Relaxed structures: F-43m CdSe(110) on I4/mmm Ca2ZnN2(001)

3 cells of CdSe(110) on 6 of Ca2ZnN2(001), with [1-1-2] along [010]; the film is strained by +1.0% and −4.8% in the plane and +2.2% along its normal. The learned potential PET-MAD placed the film on the substrate, for up to three pairs of terminations. DFT then relaxed up to 6 Å on each side of the interface, with the rest of the substrate held and the rest of the film rigid, and the same atoms of each slab alone.

The interface (48 Ca, 33 Cd, 48 N, 33 Se and 24 Zn atoms), relaxed in r2SCAN+rVV10:
186
Lattice="7.1265 0 0 0 10.6898 0 0 0 61.44" pbc="T T F"
Ca 0.001 0.002 6.886
Ca 3.565 0.002 6.886
Ca 0.001 3.565 6.886
Ca 3.565 3.565 6.886
Ca 0.001 7.128 6.886
Ca 3.565 7.128 6.886
N 1.78 1.784 7.128
N 5.343 1.784 7.128
N 1.78 5.347 7.128
N 5.343 5.347 7.128
N 1.78 8.911 7.128
N 5.343 8.911 7.128
Zn 1.783 1.784 8.955
Zn 5.346 1.784 8.955
Zn 1.783 5.347 8.955
Zn 5.346 5.347 8.955
Zn 1.783 8.91 8.955
Zn 5.346 8.91 8.955
N 1.784 1.78 10.774
N 5.347 1.78 10.774
N 1.784 5.343 10.774
N 5.347 5.343 10.774
N 1.784 8.906 10.774
N 5.347 8.906 10.774
Ca 0 -0.001 10.977
Ca 3.564 -0.001 10.977
Ca 0 3.562 10.977
Ca 3.564 3.562 10.977
Ca 0 7.126 10.977
Ca 3.564 7.126 10.977
Ca 1.782 1.782 13.144
Ca 5.345 1.782 13.144
Ca 1.782 5.345 13.144
Ca 5.345 5.345 13.144
Ca 1.782 8.908 13.144
Ca 5.345 8.908 13.144
N 0 0 13.357
N 3.563 0 13.357
N 0 3.563 13.357
N 3.563 3.563 13.357
N 0 7.127 13.357
N 3.563 7.127 13.357
Zn 0 0 15.183
Zn 3.563 0 15.183
Zn 0 3.563 15.183
Zn 3.563 3.563 15.183
Zn 0 7.127 15.183
Zn 3.563 7.127 15.183
N 0 0 17.009
N 3.563 0 17.009
N 0 3.563 17.009
N 3.563 3.563 17.009
N 0 7.127 17.009
N 3.563 7.127 17.009
Ca 1.782 1.782 17.222
Ca 5.345 1.782 17.222
Ca 1.782 5.345 17.222
Ca 5.345 5.345 17.222
Ca 1.782 8.908 17.222
Ca 5.345 8.908 17.222
Ca 0 0 19.409
Ca 3.563 0 19.409
Ca 0 3.563 19.409
Ca 3.563 3.563 19.409
Ca 0 7.127 19.409
Ca 3.563 7.127 19.409
N 1.782 1.782 19.621
N 5.345 1.782 19.621
N 1.782 5.345 19.621
N 5.345 5.345 19.621
N 1.782 8.908 19.621
N 5.345 8.908 19.621
Zn 1.782 1.782 21.448
Zn 5.345 1.782 21.448
Zn 1.782 5.345 21.448
Zn 5.345 5.345 21.448
Zn 1.782 8.908 21.448
Zn 5.345 8.908 21.448
N 1.782 1.782 23.274
N 5.345 1.782 23.274
N 1.782 5.345 23.274
N 5.345 5.345 23.274
N 1.782 8.908 23.274
N 5.345 8.908 23.274
Ca 0 0 23.487
Ca 3.563 0 23.487
Ca 0 3.563 23.487
Ca 3.563 3.563 23.487
Ca 0 7.127 23.487
Ca 3.563 7.127 23.487
Ca 1.792 1.773 25.668
Ca 5.34 1.773 25.671
N 3.562 3.572 25.747
Ca 1.787 5.341 25.692
Ca 5.343 5.348 25.707
Ca 1.768 8.911 25.669
Ca 5.356 8.904 25.658
N 0.002 -0.001 25.796
N 7.123 7.125 25.785
N 3.565 0.002 25.857
N 0.004 3.563 26.142
N 3.561 7.121 26.065
Zn 3.603 3.53 27.553
Zn 0.019 7.077 27.603
Zn 7.1 10.688 27.606
Zn 3.584 10.638 27.677
Zn 3.513 7.18 27.892
Zn 0.028 3.558 27.973
N 3.66 3.497 29.329
N 7.093 0.005 29.401
N 0.021 7.017 29.392
N 3.571 10.612 29.495
Ca 1.887 1.658 29.721
Ca 5.37 8.893 29.714
Ca 5.329 1.698 29.832
Ca 1.835 5.354 29.761
N 3.529 7.137 29.769
N 0.033 3.537 29.883
Ca 5.34 5.266 29.936
Ca 1.65 8.998 29.916
Cd 3.588 7.115 32.047
Cd 0.648 3.48 32.054
Se 3.283 4.487 32.324
Se 1.192 0.872 32.443
Se 6.084 8.023 32.394
Cd 6.094 10.463 33.116
Se 6.963 4.471 34.406
Se 2.45 8.072 34.354
Cd 2.299 0 34.638
Cd 4.398 3.868 34.562
Cd 0.024 7.081 34.611
Se 4.639 1.157 34.687
Cd 0.937 3.615 36.665
Cd 3.416 7.25 36.689
Se 5.913 8.097 36.716
Cd 5.799 0.043 36.786
Se 1.113 0.984 36.767
Se 3.375 4.612 36.831
Cd 2.219 0.057 38.947
Se 4.673 0.982 38.945
Cd 4.594 3.621 38.947
Se 7.048 4.545 38.945
Cd 6.97 7.184 38.947
Se 2.297 8.109 38.945
Cd 5.782 0.057 41.155
Se 1.109 0.982 41.154
Cd 1.031 3.621 41.155
Se 3.485 4.545 41.154
Cd 3.406 7.184 41.155
Se 5.86 8.109 41.154
Cd 2.219 0.057 43.364
Se 4.673 0.982 43.363
Cd 4.594 3.621 43.364
Se 7.048 4.545 43.363
Cd 6.97 7.184 43.364
Se 2.297 8.109 43.363
Cd 5.782 0.057 45.573
Se 1.109 0.982 45.572
Cd 1.031 3.621 45.573
Se 3.485 4.545 45.572
Cd 3.406 7.184 45.573
Se 5.86 8.109 45.572
Cd 2.219 0.057 47.782
Se 4.673 0.982 47.78
Cd 4.594 3.621 47.782
Se 7.048 4.545 47.78
Cd 6.97 7.184 47.782
Se 2.297 8.109 47.78
Cd 5.807 0.014 49.934
Cd 1.056 3.578 49.934
Cd 3.432 7.141 49.934
Se 1.137 0.943 50.023
Se 3.512 4.506 50.023
Se 5.888 8.07 50.023
Se 4.681 0.978 52.123
Se 7.056 4.541 52.123
Se 2.305 8.104 52.123
Cd 2.227 0.064 52.311
Cd 4.602 3.627 52.311
Cd 6.978 7.191 52.311
Cd 1.386 3.288 53.851
Cd 3.761 6.851 53.851
Cd 6.137 10.414 53.851
Se 1.22 0.836 54.599
Se 3.595 4.399 54.599
Se 5.971 7.962 54.599

The strained slab of F-43m CdSe(110) alone (33 Cd and 33 Se atoms), relaxed in r2SCAN+rVV10:
66
Lattice="7.1265 0 0 0 10.6898 0 0 0 35.84" pbc="T T F"
Se 1.212 0.852 6.685
Se 3.588 4.415 6.685
Se 5.963 7.978 6.685
Cd 1.378 3.304 7.432
Cd 3.754 6.867 7.432
Cd 6.129 10.43 7.432
Cd 2.219 0.08 8.973
Cd 4.594 3.643 8.973
Cd 6.97 7.207 8.973
Se 4.673 0.994 9.16
Se 7.048 4.557 9.16
Se 2.297 8.12 9.16
Cd 5.799 0.03 11.348
Se 1.129 0.959 11.261
Cd 1.048 3.593 11.348
Se 3.505 4.522 11.261
Cd 3.424 7.156 11.348
Se 5.88 8.085 11.261
Cd 2.21 0.073 13.503
Se 4.664 0.998 13.502
Cd 4.586 3.636 13.503
Se 7.04 4.561 13.502
Cd 6.962 7.199 13.503
Se 2.289 8.124 13.502
Cd 5.774 0.073 15.712
Se 1.101 0.998 15.711
Cd 1.023 3.636 15.712
Se 3.477 4.561 15.711
Cd 3.398 7.199 15.712
Se 5.852 8.124 15.711
Cd 2.21 0.073 17.921
Se 4.664 0.998 17.919
Cd 4.586 3.636 17.921
Se 7.04 4.561 17.919
Cd 6.962 7.199 17.921
Se 2.289 8.124 17.919
Cd 5.774 0.073 20.129
Se 1.101 0.998 20.128
Cd 1.023 3.636 20.129
Se 3.477 4.561 20.128
Cd 3.398 7.199 20.129
Se 5.852 8.124 20.128
Cd 2.21 0.073 22.338
Se 4.664 0.998 22.337
Cd 4.586 3.636 22.338
Se 7.04 4.561 22.337
Cd 6.962 7.199 22.338
Se 2.289 8.124 22.337
Cd 5.799 0.03 24.491
Cd 1.048 3.593 24.491
Cd 3.423 7.156 24.491
Se 1.129 0.959 24.58
Se 3.504 4.522 24.58
Se 5.88 8.085 24.58
Se 4.673 0.993 26.679
Se 7.048 4.557 26.679
Se 2.297 8.12 26.679
Cd 2.219 0.08 26.867
Cd 4.594 3.643 26.867
Cd 6.97 7.206 26.867
Cd 1.378 3.304 28.408
Cd 3.753 6.867 28.408
Cd 6.129 10.43 28.408
Se 1.212 0.852 29.155
Se 3.587 4.415 29.155
Se 5.963 7.978 29.155
